Relaxed structures: NiAl with Pt on 5 of 10 Ni sites

The cell and atoms relaxed within their starting symmetry. The learned potential PET-MAD chose the sites of any additives.

The crystal (Al10Ni5Pt5), relaxed in r2SCAN:
20
Lattice="6.6514 -0.059 -0.0473 -2.7156 6.1487 0.0786 -1.3712 -0.5088 6.4724" pbc="T T T"
Al 3.306 3.683 0.314
Pt 2.58 1.225 0.694
Al -0.72 4.823 1.031
Pt 5.328 2.233 1.244
Al 1.887 5.945 1.735
Ni 1.284 3.543 1.983
Al 0.642 1.026 2.265
Pt 3.921 4.666 2.621
Al 3.327 2.15 2.964
Ni -0.068 5.795 3.281
Al -0.705 3.39 3.594
Ni -1.351 0.973 3.901
Al 1.919 4.601 4.239
Pt 1.33 2.022 4.489
Al -2.161 5.735 4.943
Ni 3.898 3.246 5.193
Al 3.391 0.741 5.39
Pt -0.11 4.465 5.883
Al -0.776 1.955 6.118
Ni 2.581 5.548 6.477
